Relaxed point defects in ZnBeS2 (I-42d)

Each is one defect in a periodic cell, named by the atoms that it adds and removes. Nearby atoms may have rearranged, and its site needn't be the most stable one. Unless it was free, the lattice is the bulk crystal's, which may come from another functional.

Li in place of one Be atom (Be11LiS24Zn12, charge +1), relaxed in r2SCAN+rVV10:
48
Lattice="2.5686 -7.7057 -5.0464 2.5686 7.7057 -5.0464 7.7057 -2.5686 5.0464" pbc="T T T"
Zn 5.063 -2.555 -7.671
S 5.954 -0.676 -6.603
S 4.325 0.724 -6.611
S 3.851 -3.987 -6.368
Be 5.179 -5.08 -5.16
Zn 7.93 -2.789 -4.72
Li 5.105 0.009 -4.584
S 4.059 -6.326 -3.958
S 11.336 -3.909 -3.94
S 6.218 -3.844 -3.775
S 9.211 -1.258 -3.712
S 4.068 3.871 -3.734
S 3.867 -1.477 -3.614
S 6.416 1.428 -3.6
Be 5.077 -7.556 -2.65
Zn 2.665 -5.066 -2.634
Be 10.343 -2.701 -2.606
Zn 7.696 -5.167 -2.51
Zn 2.566 -0.039 -2.451
Be 5.182 2.582 -2.465
Be 5.074 -2.624 -2.435
Zn 7.68 -0.043 -2.446
S 8.979 -8.788 -1.288
S 6.379 -6.607 -1.27
S 9.023 -3.689 -1.283
S 9.011 1.427 -1.265
S 3.881 1.463 -1.28
S 6.42 3.746 -1.257
S 3.842 -3.746 -1.18
S 1.254 -1.481 -1.222
S 6.398 -1.498 -1.224
Be 7.66 2.519 -0.074
Be 7.687 -7.713 -0.029
Zn 10.24 -5.181 0.008
Be 2.562 -2.563 -0.001
Be 7.727 -2.583 -0.017
Zn 5.105 -0.02 0.01
Zn 5.192 -5.131 0.055
Zn 10.105 0.235 0.283
S 6.576 1.272 1.236
S 8.774 -6.459 1.266
S 6.641 -3.826 1.282
S 3.618 -1.267 1.291
S 8.846 -1.322 1.274
Be 7.72 -5.135 2.528
Zn 5.148 -2.532 2.492
Be 7.699 0.006 2.503
Zn 7.688 -2.545 4.994

Li in place of one Be atom (Be23LiS48Zn24, charge -1), relaxed in r2SCAN+rVV10:
96
Lattice="-7.7057 -7.7057 -5.0464 7.7057 -7.7057 -5.0464 5.1371 -5.1371 10.0928" pbc="T T T"
S 1.465 -14.132 -8.838
Zn -0.023 -12.853 -7.584
S 1.38 -16.598 -6.409
S -3.872 -11.379 -6.326
S 1.278 -11.395 -6.32
Be -0.009 -10.302 -5.05
Zn 2.561 -12.842 -5.026
Be 5.144 -10.269 -5.045
Zn 2.543 -7.743 -5.045
Zn 7.698 -7.702 -5.036
S 4.017 -16.697 -3.775
S -1.121 -11.571 -3.786
S 4.038 -11.543 -3.786
S -3.994 -9 -3.831
S 1.097 -9.023 -3.777
S 6.242 -8.987 -3.791
S -1.118 -6.438 -3.779
S 3.986 -6.43 -3.825
S 1.176 -14.028 -3.681
Be -5.113 -7.746 -2.554
Zn 2.562 -15.39 -2.509
Be 0.025 -12.818 -2.491
Be 5.138 -12.831 -2.521
Zn -2.575 -10.29 -2.533
Zn 2.572 -10.288 -2.505
Zn 7.725 -10.274 -2.541
Be -0.008 -7.729 -2.521
Be 5.108 -7.675 -2.548
Zn -2.583 -5.152 -2.518
Zn 2.565 -5.148 -2.53
S 6.323 -6.528 -1.362
S 3.846 -19.092 -1.26
S 6.423 -11.724 -1.27
S -1.3 -8.823 -1.253
S 3.851 -8.821 -1.263
S -3.862 -6.599 -1.263
S 1.279 -6.614 -1.27
S -1.292 -3.687 -1.268
S -1.285 -13.956 -1.25
S 3.867 -13.935 -1.243
S 1.276 -11.701 -1.211
Zn 5.14 -15.402 -0.001
Be 2.559 -12.844 0.012
Be 7.703 -12.827 -0.001
Zn -0.01 -10.255 0.027
Zn 5.132 -10.281 0.02
Be -2.588 -7.707 0.003
Be 2.576 -7.711 0
Li 7.703 -7.71 0.002
Zn -0.005 -5.153 -0.015
Zn 5.124 -5.147 -0.022
Be 2.564 -2.572 -0.017
S 3.669 -16.683 1.231
S 1.462 -3.879 1.23
S 1.442 -14.136 1.259
S 6.601 -14.125 1.259
S -1.471 -11.557 1.272
S 3.657 -11.572 1.273
S 8.811 -11.559 1.269
S 1.456 -8.976 1.278
S -1.464 -6.422 1.26
S 3.678 -6.432 1.268
S 6.513 -9.088 1.363
Be 2.561 -15.42 2.511
Be 7.693 -15.418 2.526
Zn -0.009 -12.85 2.522
Zn 5.13 -12.848 2.514
Zn 10.259 -12.841 2.525
Be -2.581 -10.27 2.528
Be 2.563 -10.274 2.531
Zn -0.005 -7.696 2.531
Zn 5.133 -7.728 2.54
Be 2.572 -5.144 2.516
Be 7.658 -10.305 2.55
S 3.858 -14.318 3.769
S 8.985 -14.316 3.783
S 1.276 -11.39 3.78
S 6.396 -11.427 3.818
S -1.285 -9.163 3.787
S 3.823 -9.173 3.818
S 8.978 -9.174 3.78
S 1.28 -6.242 3.79
S 3.862 -4.048 3.785
Zn 2.585 -12.849 5.017
Be -0.006 -10.283 5.046
Be 10.254 -10.273 5.036
Zn 7.697 -7.721 5.034
Be 5.139 -5.147 5.047
Zn 2.565 -2.573 5.028
Be 5.122 -10.287 5.057
Zn 2.551 -7.704 5.058
S 1.098 -8.995 6.313
S 6.234 -8.996 6.31
S 4.017 -6.421 6.315
Be 5.128 -7.71 7.568
S 6.405 -6.594 8.828

Li in place of one Be atom (Be23LiS48Zn24, atomic moments summing to 0.7 μB), relaxed in r2SCAN+rVV10:
96
Lattice="-7.7057 -7.7057 -5.0464 7.7057 -7.7057 -5.0464 5.1371 -5.1371 10.0928" pbc="T T T"
S 1.461 -14.133 -8.833
Zn -0.007 -12.841 -7.59
S 1.379 -16.599 -6.402
S -3.878 -11.377 -6.321
S 1.281 -11.391 -6.318
Be 5.147 -10.27 -5.051
Zn 2.577 -12.83 -5.038
Be -0.011 -10.299 -5.048
Zn 2.544 -7.749 -5.037
Zn 7.701 -7.706 -5.038
S 4.016 -16.703 -3.781
S -1.124 -11.57 -3.787
S 4.039 -11.536 -3.783
S -3.995 -9.002 -3.823
S 1.097 -9.024 -3.772
S 6.246 -8.991 -3.785
S -1.117 -6.439 -3.776
S 3.989 -6.428 -3.811
S 1.199 -14.009 -3.67
Be -5.111 -7.742 -2.55
Zn 2.571 -15.417 -2.513
Be 0.007 -12.813 -2.488
Be 5.136 -12.833 -2.526
Zn -2.578 -10.286 -2.525
Zn 2.568 -10.286 -2.504
Zn 7.721 -10.283 -2.538
Be -0.01 -7.727 -2.516
Be 5.109 -7.697 -2.541
Zn -2.578 -5.149 -2.519
Zn 2.557 -5.148 -2.523
S 6.314 -6.501 -1.366
S 3.844 -19.095 -1.258
S 3.859 -13.939 -1.25
S 6.418 -11.722 -1.262
S -1.301 -8.823 -1.251
S 3.852 -8.825 -1.254
S -3.861 -6.596 -1.261
S 1.28 -6.615 -1.264
S -1.29 -3.688 -1.264
S -1.284 -13.957 -1.25
S 1.276 -11.702 -1.213
Zn 5.143 -15.405 -0.003
Be 2.551 -12.851 0.012
Be 7.705 -12.834 -0.004
Zn -0.017 -10.253 0.032
Zn 5.124 -10.288 0.027
Be -2.586 -7.707 0.004
Be 2.572 -7.711 0.006
Li 7.709 -7.709 0.01
Zn -0.005 -5.152 -0.011
Zn 5.11 -5.133 -0.014
Be 2.56 -2.568 -0.009
S 3.664 -16.68 1.235
S 1.463 -3.878 1.238
S 1.439 -14.137 1.261
S 6.598 -14.122 1.258
S -1.47 -11.561 1.273
S 3.658 -11.578 1.276
S 8.812 -11.56 1.265
S 1.457 -8.981 1.279
S -1.464 -6.422 1.264
S 3.68 -6.431 1.271
S 6.511 -9.083 1.367
Be 2.556 -15.417 2.52
Be 7.698 -15.415 2.524
Zn 5.13 -12.854 2.522
Zn -0.012 -12.849 2.53
Zn 10.264 -12.845 2.522
Be -2.58 -10.277 2.53
Be 2.558 -10.278 2.534
Be 7.663 -10.317 2.548
Zn -0.004 -7.697 2.532
Zn 5.125 -7.724 2.547
Be 2.572 -5.141 2.523
S 3.855 -14.319 3.775
S 8.986 -14.309 3.786
S 1.275 -11.391 3.787
S 6.402 -11.429 3.822
S -1.288 -9.163 3.788
S 3.826 -9.176 3.816
S 8.976 -9.173 3.782
S 1.283 -6.245 3.789
S 3.867 -4.05 3.785
Zn 2.583 -12.848 5.026
Be -0.005 -10.281 5.05
Be 10.259 -10.284 5.039
Zn 7.693 -7.72 5.041
Zn 2.569 -2.587 5.024
Be 5.122 -10.289 5.06
Zn 2.553 -7.704 5.059
Be 5.137 -5.147 5.052
S 1.1 -8.995 6.315
S 6.235 -8.997 6.311
S 4.02 -6.424 6.314
Be 5.127 -7.711 7.571
S 6.404 -6.597 8.833
